Relaxed crystal structures

TiTaO4 (Cmmm), relaxed in r2SCAN+U:
{"group": "Cmmm", "cell": {"a": 6.788, "b": 6.553, "c": 3.091}, "sites": [["Ti", "2a", 0, 0, 0], ["Ta", "2c", 0.5, 0, 0.5], ["O", "4g", 0.3118, 0, 0], ["O", "4j", 0, 0.1991, 0.5]]}

ScTaO4 (Cmmm), relaxed in r2SCAN+U:
{"group": "Cmmm", "cell": {"a": 6.858, "b": 6.658, "c": 3.12}, "sites": [["Sc", "2a", 0, 0, 0], ["Ta", "2c", 0.5, 0, 0.5], ["O", "4g", 0.3135, 0, 0], ["O", "4j", 0, 0.2064, 0.5]]}

AlTiTaO6 (P42nm), relaxed in r2SCAN+U:
{"group": "P4_2nm", "cell": {"a": 4.575, "c": 8.88}, "sites": [["Al", "2a", 0, 0, 0], ["Ti", "2a", 0, 0, 0.331], ["Ta", "2a", 0, 0, 0.6661], ["O", "4c", 0.2992, 0.2992, 0.9993], ["O", "4c", 0.3048, 0.3048, 0.3379], ["O", "4c", 0.3083, 0.3083, 0.6623]]}

TiTa2O6 (P42/mnm), relaxed in r2SCAN+U:
{"group": "P4_2/mnm", "cell": {"a": 4.814, "c": 9.144}, "sites": [["Ti", "2a", 0, 0, 0], ["Ta", "4e", 0, 0, 0.3292], ["O", "4f", 0.3139, 0.3139, 0], ["O", "8j", 0.2924, 0.2924, 0.3227]]}

TiTa2O6 (P42/mnm), no spin, relaxed in r2SCAN+U:
{"group": "P4_2/mnm", "cell": {"a": 4.857, "c": 8.802}, "sites": [["Ti", "2a", 0, 0, 0], ["Ta", "4e", 0, 0, 0.325], ["O", "4f", 0.3029, 0.3029, 0], ["O", "8j", 0.2881, 0.2881, 0.3282]]}

TiTaO4 (F222), relaxed in r2SCAN+U:
{"group": "F222", "cell": {"a": 5.463, "b": 5.598, "c": 9.892}, "sites": [["Ti", "4a", 0, 0, 0], ["Ta", "4d", 0.25, 0.25, 0.75], ["O", "8g", 0, 0, 0.2165], ["O", "8h", 0.25, 0.25, 0.5492]]}

TiTaO4 (P-421m), relaxed in r2SCAN+U:
{"group": "P-42_1m", "cell": {"a": 4.699, "c": 6.2}, "sites": [["Ti", "2c", 0, 0.5, 0.125], ["Ta", "2c", 0, 0.5, 0.6344], ["O", "4e", 0.3003, 0.8003, 0.1367], ["O", "4e", 0.2992, 0.7992, 0.6122]]}

TiTaO4 (P-421m), relaxed in HSE06:
{"group": "P-42_1m", "cell": {"a": 4.691, "c": 6.173}, "sites": [["Ti", "2c", 0, 0.5, 0.1248], ["Ta", "2c", 0, 0.5, 0.6346], ["O", "4e", 0.3006, 0.8006, 0.1361], ["O", "4e", 0.2996, 0.7996, 0.6129]]}

RhTiTaO6 (P42nm), relaxed in r2SCAN+U:
{"group": "P4_2nm", "cell": {"a": 4.675, "c": 9.03}, "sites": [["Rh", "2a", 0, 0, 0], ["Ti", "2a", 0, 0, 0.3318], ["Ta", "2a", 0, 0, 0.6695], ["O", "4c", 0.3081, 0.3081, 1.0002], ["O", "4c", 0.2975, 0.2975, 0.3289], ["O", "4c", 0.3024, 0.3024, 0.6726]]}

Mg2TiTaO6 (P1), relaxed in r2SCAN+U:
{"group": "P1", "cell": {"a": 5.16, "b": 5.182, "c": 5.498, "alpha": 91.04, "beta": 116.94, "gamma": 119.57}, "sites": [["Mg", "1a", 0, 0, 0], ["Mg", "1a", 0.4251, 0.2085, 0.6406], ["Ti", "1a", 0.0123, 0.5064, 0.5211], ["Ta", "1a", 0.4231, 0.7114, 0.1288], ["O", "1a", 0.2209, 0.432, 0.3215], ["O", "1a", 0.2215, 0.317, 0.8306], ["O", "1a", 0.5074, 0.0872, 0.3188], ["O", "1a", 0.5108, 0.905, 0.8323], ["O", "1a", 0.8892, 0.8051, 0.3195], ["O", "1a", 0.921, 0.603, 0.8188]]}

Mg2ScTaO6 (R3), relaxed in r2SCAN+U:
{"group": "R3", "cell": {"a": 5.21, "c": 14.066}, "sites": [["Mg", "3a", 0, 0, 0], ["Mg", "3a", 0, 0, 0.2139], ["Sc", "3a", 0, 0, 0.5019], ["Ta", "3a", 0, 0, 0.7076], ["O", "9b", 0.0363, 0.6911, 0.7734], ["O", "9b", 0.0439, 0.3718, 0.2769]]}

TiTaO4 (P21/c), relaxed in r2SCAN+U:
{"group": "P2_1/c", "cell": {"a": 6.184, "b": 4.714, "c": 5.643, "beta": 123.49}, "sites": [["Ti", "2a", 0, 0, 0], ["Ta", "2b", 0.5, 0, 0], ["O", "4e", 0.1637, 0.3032, 0.2977], ["O", "4e", 0.6413, 0.2922, 0.3081]]}
